Relaxed surfaces of AlSi2Fe3 (P-3m1)

Miller indices refer to the conventional cell with roughly a = 3.9 Å, c = 4.8 Å. A slab's termination, or an adsorbate's site, needn't be the most stable one. Unless it was free, the lattice is the bulk crystal's, which may come from another functional.

A (10-12) slab (5 Al, 15 Fe and 10 Si atoms), relaxed in r2SCAN:
30
Lattice="3.8949 0 0 0 8.2729 0 0 0 22.042" pbc="T T F"
Al 0 2.8 6.974
Fe 1.947 1.351 7.106
Si 0 5.521 7.121
Fe 1.947 6.884 7.121
Si 0 0.037 7.168
Fe 1.947 4.251 7.178
Si 1.947 2.76 8.987
Al 1.947 0.027 9.066
Fe 0 1.451 9.118
Fe 0 4.141 9.086
Si 1.947 5.561 9.109
Fe 0 6.892 9.054
Si 0 0.012 10.982
Fe 1.947 1.407 11.021
Fe 1.947 4.129 10.976
Al 0 5.543 11.021
Si 0 2.801 11.06
Fe 1.947 6.958 11.066
Fe 0 1.362 12.924
Si 1.947 5.525 12.933
Al 1.947 2.787 12.976
Fe 0 4.194 12.988
Fe 0 6.945 12.956
Si 1.947 0.053 13.055
Fe 1.947 1.462 14.936
Si 0 2.776 14.874
Fe 1.947 4.202 14.921
Si 0 5.565 14.921
Fe 1.947 6.835 14.864
Al 0 0.014 15.068

A (10-12) slab with H added as an adsorbate (10 Al, 30 Fe, 1 H and 20 Si atoms), relaxed in r2SCAN with the first 36 atoms held:
61
Lattice="7.7899 0 0 0 8.2729 0 0 0 22.042" pbc="T T F"
Al 0 2.8 5.724
Al 3.895 2.8 5.724
Si 0 0.037 5.918
Si 3.895 0.037 5.918
Fe 1.947 1.351 5.856
Fe 5.842 1.351 5.856
Fe 1.947 4.251 5.928
Fe 5.842 4.251 5.928
Si 0 5.521 5.871
Si 3.895 5.521 5.871
Fe 1.947 6.884 5.871
Fe 5.842 6.884 5.871
Si 1.947 2.76 7.737
Si 5.842 2.76 7.737
Al 1.947 0.027 7.816
Al 5.842 0.027 7.816
Fe 0 4.141 7.836
Fe 3.895 4.141 7.836
Fe 0 6.892 7.804
Fe 3.895 6.892 7.804
Fe 0 1.451 7.868
Fe 3.895 1.451 7.868
Si 1.947 5.561 7.859
Si 5.842 5.561 7.859
Si 0 0.012 9.732
Si 3.895 0.012 9.732
Fe 1.947 4.129 9.726
Fe 5.842 4.129 9.726
Fe 1.947 1.407 9.771
Fe 5.842 1.407 9.771
Si 0 2.801 9.81
Si 3.895 2.801 9.81
Al 0 5.543 9.771
Al 3.895 5.543 9.771
Fe 1.947 6.958 9.816
Fe 5.842 6.958 9.816
Fe -0.001 1.362 11.679
Fe 3.896 1.362 11.679
Al 1.947 2.784 11.724
Al 5.842 2.791 11.723
Fe 0.002 4.195 11.741
Fe 3.893 4.195 11.741
Si 1.947 5.527 11.679
Si 5.842 5.522 11.678
Fe 0.001 6.946 11.711
Fe 3.894 6.946 11.711
Si 1.947 0.053 11.776
Si 5.842 0.054 11.799
Si 0.005 2.78 13.635
Si 3.89 2.78 13.635
Fe 5.842 6.818 13.607
Fe 1.947 6.864 13.635
Fe 1.947 1.439 13.702
Fe 5.842 1.482 13.683
Fe 1.947 4.207 13.662
Fe 5.842 4.207 13.669
Si 0.009 5.569 13.688
Si 3.886 5.569 13.688
Al 3.939 0.015 13.802
Al 7.746 0.015 13.802
H 1.947 0.005 14.606

A (10-12) slab with H added as an adsorbate (10 Al, 30 Fe, 1 H and 20 Si atoms), relaxed in r2SCAN with the first 36 atoms held:
61
Lattice="7.7899 0 0 0 8.2729 0 0 0 22.042" pbc="T T F"
Al 0 2.8 5.724
Al 3.895 2.8 5.724
Si 0 0.037 5.918
Si 3.895 0.037 5.918
Fe 1.947 1.351 5.856
Fe 5.842 1.351 5.856
Fe 1.947 4.251 5.928
Fe 5.842 4.251 5.928
Si 0 5.521 5.871
Si 3.895 5.521 5.871
Fe 1.947 6.884 5.871
Fe 5.842 6.884 5.871
Si 1.947 2.76 7.737
Si 5.842 2.76 7.737
Al 1.947 0.027 7.816
Al 5.842 0.027 7.816
Fe 0 4.141 7.836
Fe 3.895 4.141 7.836
Fe 0 6.892 7.804
Fe 3.895 6.892 7.804
Fe 0 1.451 7.868
Fe 3.895 1.451 7.868
Si 1.947 5.561 7.859
Si 5.842 5.561 7.859
Si 0 0.012 9.732
Si 3.895 0.012 9.732
Fe 1.947 4.129 9.726
Fe 5.842 4.129 9.726
Fe 1.947 1.407 9.771
Fe 5.842 1.407 9.771
Si 0 2.801 9.81
Si 3.895 2.801 9.81
Al 0 5.543 9.771
Al 3.895 5.543 9.771
Fe 1.947 6.958 9.816
Fe 5.842 6.958 9.816
Fe 0.002 1.361 11.677
Fe 3.893 1.361 11.677
Al 1.947 2.779 11.728
Al 5.842 2.782 11.722
Fe 0.003 4.195 11.739
Fe 3.891 4.195 11.739
Si 1.948 5.537 11.669
Si 5.842 5.529 11.68
Fe 0.002 6.946 11.71
Fe 3.894 6.947 11.709
Si 1.947 0.053 11.817
Si 5.843 0.053 11.806
Si 0.001 2.795 13.633
Si 3.893 2.791 13.632
Fe 5.841 4.201 13.649
Fe 1.947 6.82 13.605
Fe 5.844 6.826 13.612
Fe 1.947 1.465 13.686
Fe 5.844 1.468 13.684
Fe 1.945 4.205 13.701
Si 3.895 5.548 13.69
Si 7.789 5.543 13.692
Al 3.9 0.009 13.83
Al 7.786 0.009 13.832
H 1.876 4.155 15.208

A (10-12) slab with CO added as an adsorbate (10 Al, 1 C, 30 Fe, 1 O and 20 Si atoms), relaxed in r2SCAN with the first 36 atoms held:
62
Lattice="7.7899 0 0 0 8.2729 0 0 0 22.042" pbc="T T F"
Al 0 2.8 5.724
Al 3.895 2.8 5.724
Si 0 0.037 5.918
Si 3.895 0.037 5.918
Fe 1.947 1.351 5.856
Fe 5.842 1.351 5.856
Fe 1.947 4.251 5.928
Fe 5.842 4.251 5.928
Si 0 5.521 5.871
Si 3.895 5.521 5.871
Fe 1.947 6.884 5.871
Fe 5.842 6.884 5.871
Si 1.947 2.76 7.737
Si 5.842 2.76 7.737
Al 1.947 0.027 7.816
Al 5.842 0.027 7.816
Fe 0 4.141 7.836
Fe 3.895 4.141 7.836
Fe 0 6.892 7.804
Fe 3.895 6.892 7.804
Fe 0 1.451 7.868
Fe 3.895 1.451 7.868
Si 1.947 5.561 7.859
Si 5.842 5.561 7.859
Si 0 0.012 9.732
Si 3.895 0.012 9.732
Fe 1.947 4.129 9.726
Fe 5.842 4.129 9.726
Fe 1.947 1.407 9.771
Fe 5.842 1.407 9.771
Si 0 2.801 9.81
Si 3.895 2.801 9.81
Al 0 5.543 9.771
Al 3.895 5.543 9.771
Fe 1.947 6.958 9.816
Fe 5.842 6.958 9.816
Fe 0.008 1.362 11.684
Fe 3.887 1.362 11.684
Al 1.948 2.789 11.737
Al 5.842 2.793 11.718
Fe 0.003 4.195 11.736
Fe 3.892 4.195 11.736
Si 1.947 5.524 11.687
Si 5.842 5.524 11.68
Fe 3.896 6.945 11.707
Fe 7.789 6.945 11.707
Si 1.948 0.036 11.798
Si 5.842 0.049 11.802
Si 0 2.777 13.615
Si 3.895 2.777 13.615
Fe 1.947 6.834 13.6
Fe 5.842 6.837 13.618
Fe 5.842 1.472 13.66
Fe 1.947 4.209 13.665
Fe 5.842 4.201 13.671
Si 3.903 5.567 13.677
Si 7.782 5.567 13.677
Al 3.908 0.025 13.815
Al 7.777 0.025 13.816
Fe 1.948 1.436 13.805
C 1.948 1.308 15.548
O 1.948 1.238 16.7

A (10-12) slab with CO added as an adsorbate (10 Al, 1 C, 30 Fe, 1 O and 20 Si atoms), relaxed in r2SCAN with the first 36 atoms held:
62
Lattice="7.7899 0 0 0 8.2729 0 0 0 22.042" pbc="T T F"
Al 0 2.8 5.724
Al 3.895 2.8 5.724
Si 0 0.037 5.918
Si 3.895 0.037 5.918
Fe 1.947 1.351 5.856
Fe 5.842 1.351 5.856
Fe 1.947 4.251 5.928
Fe 5.842 4.251 5.928
Si 0 5.521 5.871
Si 3.895 5.521 5.871
Fe 1.947 6.884 5.871
Fe 5.842 6.884 5.871
Si 1.947 2.76 7.737
Si 5.842 2.76 7.737
Al 1.947 0.027 7.816
Al 5.842 0.027 7.816
Fe 0 4.141 7.836
Fe 3.895 4.141 7.836
Fe 0 6.892 7.804
Fe 3.895 6.892 7.804
Fe 0 1.451 7.868
Fe 3.895 1.451 7.868
Si 1.947 5.561 7.859
Si 5.842 5.561 7.859
Si 0 0.012 9.732
Si 3.895 0.012 9.732
Fe 1.947 4.129 9.726
Fe 5.842 4.129 9.726
Fe 1.947 1.407 9.771
Fe 5.842 1.407 9.771
Si 0 2.801 9.81
Si 3.895 2.801 9.81
Al 0 5.543 9.771
Al 3.895 5.543 9.771
Fe 1.947 6.958 9.816
Fe 5.842 6.958 9.816
Fe 0.001 1.362 11.674
Fe 3.894 1.363 11.674
Al 1.947 2.785 11.729
Al 5.842 2.79 11.722
Fe 0.004 4.193 11.735
Fe 3.891 4.193 11.735
Si 1.947 5.517 11.693
Si 5.842 5.514 11.669
Fe 0.022 6.944 11.72
Fe 3.873 6.944 11.72
Si 1.947 0.067 11.81
Si 5.842 0.059 11.803
Si 3.898 2.782 13.627
Si 7.787 2.782 13.627
Fe 5.843 6.803 13.573
Fe 1.948 1.462 13.677
Fe 5.843 1.48 13.685
Fe 1.948 4.201 13.658
Fe 5.842 4.213 13.671
Si 0.014 5.57 13.665
Si 3.881 5.57 13.665
Al 3.93 0.007 13.812
Al 7.755 0.007 13.812
Fe 1.948 6.891 13.762
C 1.947 7.07 15.501
O 1.947 7.166 16.652

A (11-20) slab (5 Al, 15 Fe and 10 Si atoms), relaxed in r2SCAN:
30
Lattice="4.7884 0 0 0 6.7462 0 0 0 21.9299" pbc="T T F"
Al 0 0 6.919
Fe 2.394 0 7.138
Si 3.264 2.212 7.1
Fe 0.884 2.289 7.055
Si 1.524 4.535 7.1
Fe 3.905 4.457 7.055
Si 1.548 1.138 9.002
Fe 3.952 1.11 9.029
Al 0 3.373 9.004
Fe 0.836 5.636 9.029
Si 3.24 5.609 9.002
Fe 2.394 3.373 9.053
Al 0 0 10.965
Fe 2.394 0 10.965
Fe 0.857 2.248 10.965
Si 3.248 2.24 10.965
Si 1.54 4.506 10.965
Fe 3.931 4.498 10.965
Si 1.548 1.138 12.928
Fe 3.952 1.11 12.901
Al 0 3.373 12.926
Fe 2.394 3.373 12.876
Fe 0.836 5.636 12.901
Si 3.24 5.609 12.928
Fe 2.394 0 14.792
Si 3.264 2.212 14.83
Si 1.524 4.535 14.83
Fe 0.884 2.289 14.875
Fe 3.905 4.457 14.875
Al 0 0 15.011

A (11-20) slab with H added as an adsorbate (10 Al, 30 Fe, 1 H and 20 Si atoms), relaxed in r2SCAN with the first 36 atoms held:
61
Lattice="4.7884 6.7462 0 -4.7884 6.7462 0 0 0 21.9299" pbc="T T F"
Al 0 0 5.669
Al 0 6.746 5.669
Fe 0.884 2.289 5.805
Fe -0.884 4.457 5.805
Fe 0.884 9.035 5.805
Fe -0.884 11.204 5.805
Si -1.524 2.212 5.85
Si 1.524 4.535 5.85
Fe -2.394 6.746 5.888
Fe 2.394 6.746 5.888
Si -1.524 8.958 5.85
Si 1.524 11.281 5.85
Fe -2.394 3.373 7.803
Al 0 3.373 7.754
Fe 2.394 3.373 7.803
Fe -3.952 5.636 7.779
Si -1.548 5.609 7.752
Fe 0.836 5.636 7.779
Si 3.24 5.609 7.752
Si -3.24 7.884 7.752
Fe -0.836 7.856 7.779
Si 1.548 7.884 7.752
Fe 3.952 7.856 7.779
Al 0 10.119 7.754
Al 0 0 9.715
Si -1.54 2.24 9.715
Fe 0.857 2.248 9.715
Fe -0.857 4.498 9.715
Si 1.54 4.506 9.715
Fe -2.394 6.746 9.715
Al 0 6.746 9.715
Fe 2.394 6.746 9.715
Si -1.54 8.986 9.715
Fe 0.857 8.995 9.715
Fe -0.857 11.244 9.715
Si 1.54 11.253 9.715
Fe 2.391 3.371 11.631
Fe -3.955 5.638 11.649
Fe 2.391 10.119 11.625
Al -0.003 3.377 11.678
Si -1.552 5.608 11.665
Fe 0.833 5.638 11.656
Si 3.238 5.607 11.672
Si -3.235 7.882 11.682
Fe -0.835 7.852 11.66
Si 1.558 7.885 11.671
Fe 3.958 7.857 11.652
Al -0.007 10.115 11.671
Fe 2.415 6.739 13.536
Si -1.521 2.209 13.581
Fe 0.884 2.295 13.622
Fe -0.914 4.472 13.646
Si 1.516 4.542 13.598
Fe -2.373 6.701 13.567
Si -1.523 8.949 13.599
Fe 0.885 9.037 13.619
Fe -0.89 11.204 13.62
Si 1.487 11.261 13.554
Al 0.051 6.775 13.737
Al -4.771 6.748 13.765
H -1.281 5.856 14.601

A (11-20) slab with H added as an adsorbate (10 Al, 30 Fe, 1 H and 20 Si atoms), relaxed in r2SCAN with the first 36 atoms held:
61
Lattice="4.7884 6.7462 0 -4.7884 6.7462 0 0 0 21.9299" pbc="T T F"
Al 0 0 5.669
Al 0 6.746 5.669
Fe 0.884 2.289 5.805
Fe -0.884 4.457 5.805
Fe 0.884 9.035 5.805
Fe -0.884 11.204 5.805
Si -1.524 2.212 5.85
Si 1.524 4.535 5.85
Fe -2.394 6.746 5.888
Fe 2.394 6.746 5.888
Si -1.524 8.958 5.85
Si 1.524 11.281 5.85
Fe -2.394 3.373 7.803
Al 0 3.373 7.754
Fe 2.394 3.373 7.803
Fe -3.952 5.636 7.779
Si -1.548 5.609 7.752
Fe 0.836 5.636 7.779
Si 3.24 5.609 7.752
Si -3.24 7.884 7.752
Fe -0.836 7.856 7.779
Si 1.548 7.884 7.752
Fe 3.952 7.856 7.779
Al 0 10.119 7.754
Al 0 0 9.715
Si -1.54 2.24 9.715
Fe 0.857 2.248 9.715
Fe -0.857 4.498 9.715
Si 1.54 4.506 9.715
Fe -2.394 6.746 9.715
Al 0 6.746 9.715
Fe 2.394 6.746 9.715
Si -1.54 8.986 9.715
Fe 0.857 8.995 9.715
Fe -0.857 11.244 9.715
Si 1.54 11.253 9.715
Fe 2.394 3.376 11.624
Fe 2.395 10.116 11.624
Al 0 3.373 11.681
Fe -3.949 5.643 11.653
Si -1.54 5.596 11.679
Fe 0.835 5.637 11.655
Si 3.24 5.611 11.675
Fe -0.839 7.85 11.653
Si -3.249 7.896 11.679
Si 1.549 7.881 11.675
Fe 3.953 7.855 11.655
Al 0 10.119 11.675
Fe 2.394 6.746 13.544
Si -1.515 2.204 13.59
Fe 0.887 2.295 13.618
Fe -0.887 4.452 13.618
Si 1.515 4.542 13.59
Fe -2.394 6.746 13.556
Si -1.514 8.949 13.579
Fe 0.896 9.04 13.618
Fe -0.896 11.199 13.618
Si 1.514 11.289 13.579
Al -4.772 6.736 13.793
Al -0.017 6.757 13.793
H -2.394 6.746 15.071

A (11-20) slab with CO added as an adsorbate (10 Al, 1 C, 30 Fe, 1 O and 20 Si atoms), relaxed in r2SCAN with the first 36 atoms held:
62
Lattice="4.7884 6.7462 0 -4.7884 6.7462 0 0 0 21.9299" pbc="T T F"
Al 0 0 5.669
Al 0 6.746 5.669
Fe 0.884 2.289 5.805
Fe -0.884 4.457 5.805
Fe 0.884 9.035 5.805
Fe -0.884 11.204 5.805
Si -1.524 2.212 5.85
Si 1.524 4.535 5.85
Fe -2.394 6.746 5.888
Fe 2.394 6.746 5.888
Si -1.524 8.958 5.85
Si 1.524 11.281 5.85
Fe -2.394 3.373 7.803
Al 0 3.373 7.754
Fe 2.394 3.373 7.803
Fe -3.952 5.636 7.779
Si -1.548 5.609 7.752
Fe 0.836 5.636 7.779
Si 3.24 5.609 7.752
Si -3.24 7.884 7.752
Fe -0.836 7.856 7.779
Si 1.548 7.884 7.752
Fe 3.952 7.856 7.779
Al 0 10.119 7.754
Al 0 0 9.715
Si -1.54 2.24 9.715
Fe 0.857 2.248 9.715
Fe -0.857 4.498 9.715
Si 1.54 4.506 9.715
Fe -2.394 6.746 9.715
Al 0 6.746 9.715
Fe 2.394 6.746 9.715
Si -1.54 8.986 9.715
Fe 0.857 8.995 9.715
Fe -0.857 11.244 9.715
Si 1.54 11.253 9.715
Fe -2.393 10.119 11.618
Fe 2.393 10.12 11.618
Al 0 3.373 11.677
Si -1.546 5.598 11.688
Fe 0.833 5.636 11.651
Si 3.234 5.612 11.674
Fe -3.941 5.651 11.667
Fe -0.848 7.841 11.667
Si -3.243 7.894 11.688
Si 1.554 7.881 11.674
Fe 3.955 7.856 11.651
Al 0 10.119 11.673
Fe 2.394 6.746 13.546
Si -1.519 2.204 13.583
Fe 0.885 2.297 13.616
Fe -0.885 4.448 13.616
Si 1.519 4.542 13.583
Si -1.514 8.967 13.561
Fe 0.9 9.04 13.616
Fe -0.9 11.198 13.616
Si 1.514 11.271 13.561
Fe -2.394 6.745 13.692
Al 0.002 6.757 13.76
Al -0.002 13.482 13.76
C -2.394 6.743 15.441
O -2.395 6.742 16.596

A (11-20) slab with CO added as an adsorbate (10 Al, 1 C, 30 Fe, 1 O and 20 Si atoms), relaxed in r2SCAN with the first 36 atoms held:
62
Lattice="4.7884 6.7462 0 -4.7884 6.7462 0 0 0 21.9299" pbc="T T F"
Al 0 0 5.669
Al 0 6.746 5.669
Fe 0.884 2.289 5.805
Fe -0.884 4.457 5.805
Fe 0.884 9.035 5.805
Fe -0.884 11.204 5.805
Si -1.524 2.212 5.85
Si 1.524 4.535 5.85
Fe -2.394 6.746 5.888
Fe 2.394 6.746 5.888
Si -1.524 8.958 5.85
Si 1.524 11.281 5.85
Fe -2.394 3.373 7.803
Al 0 3.373 7.754
Fe 2.394 3.373 7.803
Fe -3.952 5.636 7.779
Si -1.548 5.609 7.752
Fe 0.836 5.636 7.779
Si 3.24 5.609 7.752
Si -3.24 7.884 7.752
Fe -0.836 7.856 7.779
Si 1.548 7.884 7.752
Fe 3.952 7.856 7.779
Al 0 10.119 7.754
Al 0 0 9.715
Si -1.54 2.24 9.715
Fe 0.857 2.248 9.715
Fe -0.857 4.498 9.715
Si 1.54 4.506 9.715
Fe -2.394 6.746 9.715
Al 0 6.746 9.715
Fe 2.394 6.746 9.715
Si -1.54 8.986 9.715
Fe 0.857 8.995 9.715
Fe -0.857 11.244 9.715
Si 1.54 11.253 9.715
Fe -2.385 3.383 11.647
Fe 2.393 3.374 11.622
Fe -0.836 7.857 11.647
Fe 3.954 7.858 11.648
Al 0.004 3.368 11.685
Fe -3.951 5.635 11.65
Si -1.563 5.625 11.67
Fe 0.825 5.633 11.66
Si 3.244 5.608 11.675
Si -3.24 7.884 11.682
Si 1.547 7.884 11.672
Al -0.001 10.119 11.671
Fe -2.397 6.746 13.535
Fe 2.4 6.757 13.529
Si -1.535 2.212 13.578
Fe 0.893 2.294 13.622
Si 1.556 4.538 13.563
Si -1.524 8.958 13.582
Fe 0.857 9.01 13.61
Fe -0.872 11.202 13.623
Si 1.522 11.258 13.576
Fe -0.895 4.453 13.748
Al 0.009 6.727 13.754
Al 4.786 6.746 13.762
C -0.823 4.616 15.49
O -0.804 4.703 16.639
